Relaxed structures: Fd-3m MgSc2S4(100) on I-42d CaGeN2(001)

1 cell of MgSc2S4(100) on 2 of CaGeN2(001), with [01-1] along [1-10]; the film is strained by +2.2% and +2.2% in the plane and −2.6% along its normal. The learned potential PET-MAD placed the film on the substrate, for up to three pairs of terminations. DFT then relaxed up to 6 Å on each side of the interface, with the rest of the substrate held and the rest of the film rigid, and the same atoms of each slab alone.

The interface (22 Ca, 22 Ge, 7 Mg, 44 N, 28 S and 14 Sc atoms), relaxed in r2SCAN+rVV10:
137
Lattice="5.4352 5.4352 0 -5.4352 5.4352 0 0 0 50.4" pbc="T T F"
N 0.778 1.96 6.535
N 0.778 7.395 6.535
Ca -2.644 2.735 6.92
Ca -2.644 8.17 6.92
Ge 0.262 0.447 7.208
Ge 0.262 5.882 7.208
N -4.08 4.582 7.92
N 1.355 4.582 7.92
N -1.347 6.315 8.01
N 4.088 6.315 8.01
Ca 0.104 2.784 8.856
Ge -2.701 5.411 8.879
Ge 2.734 5.411 8.879
Ca 0.104 8.219 8.856
N -1.802 4.009 9.698
N 3.634 4.009 9.698
N -3.622 6.72 9.835
N 1.813 6.72 9.835
Ca -0.022 5.439 10.659
Ca 5.413 5.439 10.659
Ge -2.707 8.123 10.652
Ge 2.728 8.123 10.652
N 1.351 3.634 11.501
N 1.351 9.069 11.501
N -1.369 1.785 11.574
N -1.369 7.22 11.574
Ge 0 2.718 12.419
Ca -2.718 5.435 12.419
Ca 2.718 5.435 12.419
Ge 0 8.153 12.419
N 0.928 1.359 13.302
N -0.929 4.076 13.302
N 0.928 6.794 13.302
N -0.929 9.512 13.302
Ge 0 0 14.185
Ca -2.718 2.718 14.185
Ca 2.718 2.718 14.185
Ge 0 5.435 14.185
N -4.076 4.507 15.069
N 1.359 4.507 15.069
N -1.359 6.364 15.069
N 4.076 6.364 15.069
Ca 0 2.718 15.952
Ge -2.718 5.435 15.952
Ge 2.718 5.435 15.952
Ca 0 8.153 15.952
N -1.789 4.076 16.835
N 3.646 4.076 16.835
N -3.646 6.794 16.835
N 1.789 6.794 16.835
Ca 0 0 17.719
Ge -2.718 2.718 17.719
Ge 2.718 2.718 17.719
Ca 0 5.435 17.719
N -1.359 1.789 18.602
N 1.359 3.646 18.602
N -1.359 7.224 18.602
N 1.359 9.081 18.602
Ge 0 2.718 19.485
Ca -2.718 5.435 19.485
Ca 2.718 5.435 19.485
Ge 0 8.153 19.485
N 0.923 1.345 20.334
N 0.953 6.794 20.304
N -0.923 9.501 20.411
N -0.895 4.061 20.45
Ca -2.681 8.074 21.233
Ge -5.42 5.443 21.254
Ge 0.082 5.469 21.251
Ca 2.715 8.116 21.355
N 1.541 4.535 21.972
N -4.035 4.519 22.073
N 4.184 6.335 22.304
N -1.216 6.353 22.257
Ca 0.056 2.899 22.797
Ge -2.69 5.418 22.977
Ge 2.716 5.438 23.072
Ca -0.013 8.335 23.151
N -3.575 6.979 23.555
N -1.797 3.97 23.779
N 1.728 6.823 23.826
N 3.538 4.235 24.289
Ca 0.043 0.436 24.653
Ca -0.331 5.679 24.79
Ge -2.715 8.027 24.826
Ge 2.77 8.088 24.776
S 1.054 9.138 25.718
S 0.926 3.583 25.804
N 3.808 6.998 25.814
N -1.709 7.046 25.904
Sc 2.748 5.356 26.273
Mg -0.609 2.406 27.338
S 1.05 6.626 27.929
Sc -1.701 6.841 27.85
S 3.887 4.078 28.134
S -1.824 4.226 28.231
S -4.285 6.473 28.216
Sc 1.082 9.314 28.238
Mg 2.365 5.389 29.627
S -1.774 6.669 30.674
Sc 1.091 1.26 30.771
S 0.914 3.858 30.805
Sc -1.665 4.095 30.786
S 3.896 6.889 30.788
S 1.172 9.512 30.78
Mg -0.331 8.072 32.068
S 0.925 1.395 33.34
S -1.583 3.88 33.338
Sc 1.029 3.998 33.363
S 3.642 4.114 33.385
S 1.133 6.597 33.387
Sc 3.747 6.716 33.362
Mg -3.048 5.352 34.658
S 1.145 4.099 35.929
S 3.631 6.607 35.927
Sc 3.745 3.994 35.951
Sc 1.03 6.713 35.954
S -1.572 6.816 35.976
S 0.912 9.325 35.976
Mg -0.331 2.636 37.247
S -1.871 4.088 38.487
Sc -1.776 6.71 38.535
S 0.867 6.885 38.531
S -1.572 9.294 38.494
S 1.08 1.166 38.627
Sc 0.976 9.481 38.55
Mg 2.556 5.528 39.62
S 0.911 3.986 40.725
Sc -1.691 3.933 40.945
S -1.804 6.514 41.053
S 1.183 9.531 41.185
Sc 0.983 1.377 41.34
S 3.752 6.792 41.334
Mg 0.367 7.319 41.901
Sc 1.854 4.394 42.965
S 1.329 2.176 43.594
S 0.659 6.141 43.889

The strained slab of Fd-3m MgSc2S4(100) alone (7 Mg, 28 S and 14 Sc atoms), relaxed in r2SCAN+rVV10:
49
Lattice="5.4352 5.4352 0 -5.4352 5.4352 0 0 0 32" pbc="T T F"
S 1.292 3.74 6.694
S 4.984 5.602 7.403
Sc 2.649 5.091 7.956
Mg -0.096 2.523 8.15
S 1.053 6.758 9.339
Sc 0.765 9.785 9.371
S -1.876 4.103 9.483
Sc -1.51 6.62 9.82
S -4.052 6.759 9.784
S 3.72 3.778 9.876
Mg 2.228 5.425 11.115
S 1.08 9.516 12.039
Sc -1.769 3.887 12.123
Sc 1.069 1.224 12.247
S 3.886 6.787 12.233
S 0.836 3.832 12.261
S -1.727 6.471 12.276
Mg -0.335 8.071 13.499
S 0.921 1.394 14.771
S -1.588 3.879 14.769
Sc 1.025 3.997 14.794
S 3.637 4.113 14.816
S 1.129 6.596 14.817
Sc 3.743 6.715 14.792
Mg -3.052 5.351 16.089
Sc 3.741 3.994 17.381
S 1.14 4.098 17.36
S 3.627 6.606 17.357
Sc 1.026 6.712 17.384
S -1.576 6.815 17.406
S 0.908 9.324 17.406
Mg -0.335 2.635 18.678
S -1.875 4.087 19.917
S -1.576 9.293 19.925
Sc -1.78 6.709 19.965
S 0.863 6.884 19.961
Sc 0.972 9.48 19.98
S 1.076 1.165 20.058
Mg 2.552 5.527 21.051
S 0.907 3.985 22.155
Sc -1.695 3.932 22.375
S -1.808 6.513 22.483
S 1.178 9.53 22.615
Sc 0.978 1.375 22.77
S 3.748 6.791 22.764
Mg 0.363 7.318 23.331
Sc 1.85 4.393 24.395
S 1.325 2.175 25.025
S 0.654 6.14 25.32
